Relaxed structures: BeAg2SnS4

In BeAg2SnS4, one Sn atom in 4 was replaced by Si, Ga or Bi. All runs used one cell of 32 atoms, in which the atoms and the lattice relaxed.

Si substituting for Sn in BeAg2SnS4 (I-42m), 1 in 4, relaxed in r2SCAN:
{"group": "I-4m2", "cell": {"a": 7.328, "c": 24.573}, "sites": [["Ag", "16j", 0.2285, 0.2558, 0.8734], ["Be", "4e", 0, 0, 0.2556], ["Be", "4f", 0, 0.5, 0.0028], ["S", "8i", 0, 0.2299, 0.3069], ["S", "8i", 0, 0.2483, 0.7961], ["S", "8i", 0, 0.271, 0.0563], ["S", "8i", 0, 0.278, 0.5528], ["Si", "2d", 0, 0.5, 0.75], ["Sn", "2a", 0, 0, 0], ["Sn", "2b", 0, 0, 0.5], ["Sn", "2c", 0, 0.5, 0.25]]}

Si substituting for Sn in BeAg2SnS4 (I-42m), 1 in 4, relaxed in PBEsol:
{"group": "I-4m2", "cell": {"a": 7.304, "c": 23.984}, "sites": [["Ag", "16j", 0.2302, 0.2562, 0.8734], ["Be", "4e", 0, 0, 0.2552], ["Be", "4f", 0, 0.5, 0.0033], ["S", "8i", 0, 0.2278, 0.3082], ["S", "8i", 0, 0.2465, 0.7971], ["S", "8i", 0, 0.2722, 0.0579], ["S", "8i", 0, 0.2803, 0.5538], ["Si", "2d", 0, 0.5, 0.75], ["Sn", "2a", 0, 0, 0], ["Sn", "2b", 0, 0, 0.5], ["Sn", "2c", 0, 0.5, 0.25]]}

Si substituting for Sn in BeAg2SnS4 (I-42m), 1 in 4, relaxed in r2SCAN0:
{"group": "I-4m2", "cell": {"a": 7.299, "c": 24.665}, "sites": [["Ag", "16j", 0.232, 0.2556, 0.8735], ["Be", "4e", 0, 0, 0.2547], ["Be", "4f", 0, 0.5, 0.0026], ["S", "8i", 0, 0.2303, 0.3057], ["S", "8i", 0, 0.2496, 0.7963], ["S", "8i", 0, 0.2699, 0.0556], ["S", "8i", 0, 0.2765, 0.5522], ["Si", "2d", 0, 0.5, 0.75], ["Sn", "2a", 0, 0, 0], ["Sn", "2b", 0, 0, 0.5], ["Sn", "2c", 0, 0.5, 0.25]]}

Ga substituting for Sn in BeAg2SnS4 (I-42m), 1 in 4, relaxed in r2SCAN:
{"group": "I-4m2", "cell": {"a": 7.372, "c": 24.413}, "sites": [["Ag", "16j", 0.2309, 0.2479, 0.8729], ["Be", "4e", 0, 0, 0.252], ["Be", "4f", 0, 0.5, 0.0001], ["Ga", "2d", 0, 0.5, 0.75], ["S", "8i", 0, 0.2287, 0.3065], ["S", "8i", 0, 0.2334, 0.7988], ["S", "8i", 0, 0.2742, 0.0547], ["S", "8i", 0, 0.2749, 0.5547], ["Sn", "2a", 0, 0, 0], ["Sn", "2b", 0, 0, 0.5], ["Sn", "2c", 0, 0.5, 0.25]]}

Ga substituting for Sn in BeAg2SnS4 (I-42m), 1 in 4, relaxed in PBEsol:
{"group": "I-4m2", "cell": {"a": 7.348, "c": 23.843}, "sites": [["Ag", "16j", 0.2338, 0.2483, 0.873], ["Be", "4e", 0, 0, 0.2516], ["Be", "4f", 0, 0.5, 0.0002], ["Ga", "2d", 0, 0.5, 0.75], ["S", "8i", 0, 0.2263, 0.3076], ["S", "8i", 0, 0.2325, 0.8], ["S", "8i", 0, 0.276, 0.0561], ["S", "8i", 0, 0.2769, 0.556], ["Sn", "2a", 0, 0, 0], ["Sn", "2b", 0, 0, 0.5], ["Sn", "2c", 0, 0.5, 0.25]]}

Bi substituting for Sn in BeAg2SnS4 (I-42m), 1 in 4, relaxed in r2SCAN:
{"group": "I-4m2", "cell": {"a": 7.494, "c": 24.404}, "sites": [["Ag", "16j", 0.243, 0.2526, 0.3755], ["Be", "4e", 0, 0, 0.2474], ["Be", "4f", 0, 0.5, 0.5017], ["Bi", "2d", 0, 0.5, 0.75], ["S", "8i", 0, 0.2083, 0.8093], ["S", "8i", 0, 0.2244, 0.3028], ["S", "8i", 0, 0.2715, 0.5548], ["S", "8i", 0, 0.2761, 0.0526], ["Sn", "2a", 0, 0, 0], ["Sn", "2b", 0, 0, 0.5], ["Sn", "2c", 0, 0.5, 0.25]]}

Bi substituting for Sn in BeAg2SnS4 (I-42m), 1 in 4, relaxed in PBEsol:
{"group": "I-4m2", "cell": {"a": 7.479, "c": 23.756}, "sites": [["Ag", "16j", 0.2447, 0.2523, 0.3755], ["Be", "4e", 0, 0, 0.2481], ["Be", "4f", 0, 0.5, 0.5018], ["Bi", "2d", 0, 0.5, 0.75], ["S", "8i", 0, 0.2065, 0.8102], ["S", "8i", 0, 0.2232, 0.3044], ["S", "8i", 0, 0.2735, 0.5562], ["S", "8i", 0, 0.2782, 0.054], ["Sn", "2a", 0, 0, 0], ["Sn", "2b", 0, 0, 0.5], ["Sn", "2c", 0, 0.5, 0.25]]}
